Relaxed surfaces of SAlCl (P-3m1)

Miller indices refer to the conventional cell with roughly a = 3.6 Å, c = 12.3 Å. A slab's termination, or an adsorbate's site, needn't be the most stable one. Unless it was free, the lattice is the bulk crystal's, which may come from another functional.

A (0001) slab (2 Al, 2 Cl and 2 S atoms), relaxed in r2SCAN+rVV10:
6
Lattice="3.618 0 0 -1.809 3.1333 0 0 0 23.2938" pbc="T T F"
Cl 0 2.089 6.96
Al 0 2.089 9.025
S 1.809 1.044 10.004
S 0 2.089 13.29
Al 1.809 1.044 14.268
Cl 1.809 1.044 16.334

A (0001) slab (2 Al, 2 Cl and 2 S atoms), relaxed in r2SCAN+rVV10:
6
Lattice="3.618 0 0 -1.809 3.1333 0 0 0 22.9676" pbc="T T F"
S 0 2.089 6.96
Al 1.809 1.044 7.939
Cl 1.809 1.044 10.004
Cl 0 2.089 12.963
Al 0 2.089 15.029
S 1.809 1.044 16.008
